Relaxed structures: Fm-3m K2Pt(110) on Fd-3m Ca2Ta2O7(110)

2 cells of K2Pt(110) on 1 of Ca2Ta2O7(110), with [001] along [1-10]; the film is strained by −1.8% and −1.8% in the plane and +1.7% along its normal. The learned potential PET-MAD placed the film on the substrate, for up to three pairs of terminations. DFT then relaxed up to 6 Å on each side of the interface, with the rest of the substrate held and the rest of the film rigid, and the same atoms of each slab alone.

The interface (20 Ca, 36 K, 70 O, 18 Pt and 20 Ta atoms), relaxed in r2SCAN+rVV10:
164
Lattice="7.3624 0 0 0 10.412 0 0 0 56" pbc="T T F"
O 1.496 2.85 6.866
O 5.858 2.854 6.868
Ta 7.36 3.796 7.364
Ca 3.674 3.957 7.374
O 1.374 5.404 7.623
O 5.997 5.409 7.622
O 3.683 6.171 8.782
Ca 1.878 1.303 8.987
Ca 5.479 1.301 8.989
O 3.678 2.781 9.132
O 0.001 7.269 9.091
O 3.68 10.106 9.121
O 7.361 3.283 9.165
Ta 1.757 6.418 9.177
Ta 5.605 6.418 9.178
O 7.361 0.306 9.317
O 2.258 7.916 10.332
O 5.108 7.92 10.334
O 1.47 5.216 10.561
O 5.891 5.217 10.562
Ta 3.681 9.238 10.739
Ca 0 9.182 10.871
Ta 0 3.818 11.038
Ca 3.681 3.782 11.094
O 2.255 0.044 11.4
O 5.104 0.046 11.401
O 1.455 2.666 11.383
O 5.905 2.667 11.383
O 0 0.595 12.796
Ta 1.841 1.302 12.796
Ta 5.522 1.302 12.796
O 3.681 2.008 12.796
O 0 4.611 12.796
O 3.681 5.206 12.796
Ca 1.841 6.508 12.796
Ca 5.522 6.508 12.796
O 0 7.809 12.796
O 3.681 8.404 12.796
O 2.261 0 14.216
O 5.101 0 14.216
O 1.42 2.603 14.216
O 5.943 2.603 14.216
Ta 0 3.905 14.636
Ca 3.681 3.905 14.636
Ca 0 9.111 14.636
Ta 3.681 9.111 14.636
O 1.42 5.206 15.057
O 5.943 5.206 15.057
O 2.261 7.809 15.057
O 5.101 7.809 15.057
O 0 0 16.477
Ca 1.841 1.302 16.477
Ca 5.522 1.302 16.477
O 3.681 2.603 16.477
O 0 3.198 16.477
O 3.681 5.801 16.477
Ta 1.841 6.508 16.477
Ta 5.522 6.508 16.477
O 0 7.214 16.477
O 3.681 9.817 16.477
O 1.42 5.206 17.897
O 5.943 5.206 17.897
O 2.261 7.809 17.897
O 5.101 7.809 17.897
Ta 0 3.905 18.317
Ca 3.681 3.905 18.317
Ca 0 9.111 18.317
Ta 3.681 9.111 18.317
O 2.261 0 18.738
O 5.101 0 18.738
O 1.42 2.603 18.738
O 5.943 2.603 18.738
O 7.359 0.627 20.137
Ta 1.847 1.258 20.122
Ta 5.51 1.255 20.13
O 3.679 2.037 20.137
O 3.675 5.276 20.096
Ca 1.866 6.617 20.095
Ca 5.474 6.64 20.119
O 0.013 4.66 20.156
O 0 7.862 20.196
O 3.665 8.47 20.176
O 1.425 2.642 21.543
O 5.923 2.64 21.549
O 2.247 0.038 21.555
O 5.101 0.035 21.563
Ca 3.69 3.84 21.761
Ta 7.351 3.833 21.947
Ca 0.002 9.142 22.125
O 5.834 5.252 22.326
Ta 3.664 9.223 22.259
O 1.519 5.219 22.393
O 5.106 7.921 22.59
O 2.232 7.927 22.662
Ca 1.858 1.442 23.641
O 0.04 0.252 23.694
Ca 5.478 1.333 23.683
O 3.658 2.851 23.733
O 0.004 3.393 23.779
Ta 1.742 6.386 23.805
Ta 5.584 6.39 23.763
O 3.645 10.149 23.837
O 7.343 7.225 23.936
O 3.682 6.268 24.257
O 5.938 5.165 25.152
O 1.469 5.401 25.392
Ca 3.472 3.964 25.506
O 5.969 2.17 25.758
Ta 7.149 3.562 25.805
O 1.441 2.717 26.062
K 0.388 0.143 26.291
K 3.937 6.726 27.404
K 0.406 6.649 27.583
K 4.303 1.169 27.674
Pt 5.803 8.926 27.826
Pt 5.962 4.209 27.921
K 0.645 3.583 30.18
Pt 2.356 6.337 30.178
K 0.5 9.112 30.258
Pt 2.548 1.129 30.36
K 4.219 3.806 30.52
K 4.219 8.883 30.485
K 0.702 1.141 33
K 4.343 1.139 33
Pt 6.204 3.743 33.002
K 0.702 6.347 33
K 4.343 6.345 33
Pt 6.204 8.949 33.002
Pt 2.523 1.14 35.697
K 0.662 3.742 35.695
K 4.383 3.744 35.695
Pt 2.523 6.346 35.697
K 0.662 8.948 35.695
K 4.383 8.95 35.695
K 0.702 1.141 38.389
K 4.343 1.139 38.389
Pt 6.204 3.743 38.391
K 0.702 6.347 38.389
K 4.343 6.345 38.389
Pt 6.204 8.949 38.391
Pt 2.523 1.14 41.086
K 0.662 3.742 41.084
K 4.383 3.744 41.084
Pt 2.523 6.346 41.086
K 0.662 8.948 41.084
K 4.383 8.95 41.084
K 0.702 1.141 43.779
K 4.343 1.139 43.779
Pt 6.204 3.743 43.781
K 0.702 6.347 43.779
K 4.343 6.345 43.779
Pt 6.204 8.949 43.781
K 0.664 3.745 46.442
K 4.385 3.746 46.438
K 0.664 8.951 46.442
K 4.385 8.951 46.438
Pt 2.52 1.142 46.535
Pt 2.52 6.348 46.535
Pt 6.2 3.746 49.027
Pt 6.2 8.952 49.027
K 0.619 1.145 49.173
K 4.43 1.145 49.175
K 0.619 6.351 49.173
K 4.43 6.351 49.175

The strained slab of Fm-3m K2Pt(110) alone (36 K and 18 Pt atoms), relaxed in r2SCAN+rVV10:
54
Lattice="7.3624 0 0 0 10.412 0 0 0 35.84" pbc="T T F"
K 0.37 1.184 7.135
K 4.181 1.184 7.136
K 0.37 6.39 7.135
K 4.181 6.39 7.136
Pt 5.953 3.787 7.284
Pt 5.953 8.993 7.284
Pt 2.27 1.182 9.774
Pt 2.27 6.388 9.774
K 0.414 3.784 9.869
K 4.135 3.785 9.871
K 0.414 8.99 9.869
K 4.135 8.991 9.871
K 0.451 1.18 12.529
K 4.092 1.178 12.529
Pt 5.953 3.782 12.531
K 0.451 6.386 12.529
K 4.092 6.384 12.529
Pt 5.953 8.988 12.531
Pt 2.272 1.179 15.226
K 0.41 3.781 15.224
K 4.132 3.783 15.224
Pt 2.272 6.385 15.226
K 0.41 8.987 15.224
K 4.132 8.989 15.224
K 0.451 1.18 17.919
K 4.092 1.178 17.919
Pt 5.953 3.782 17.921
K 0.451 6.386 17.919
K 4.092 6.384 17.919
Pt 5.953 8.988 17.921
Pt 2.272 1.179 20.615
K 0.41 3.781 20.614
K 4.132 3.783 20.613
Pt 2.272 6.385 20.615
K 0.41 8.987 20.614
K 4.132 8.989 20.613
K 0.451 1.18 23.308
K 4.092 1.178 23.308
Pt 5.953 3.782 23.31
K 0.451 6.386 23.308
K 4.092 6.384 23.308
Pt 5.953 8.988 23.31
K 0.412 3.784 25.971
K 4.133 3.785 25.968
K 0.412 8.99 25.971
K 4.133 8.991 25.968
Pt 2.268 1.182 26.065
Pt 2.268 6.388 26.065
Pt 5.949 3.785 28.556
Pt 5.949 8.991 28.556
K 0.367 1.184 28.703
K 4.179 1.184 28.705
K 0.367 6.39 28.703
K 4.179 6.39 28.705
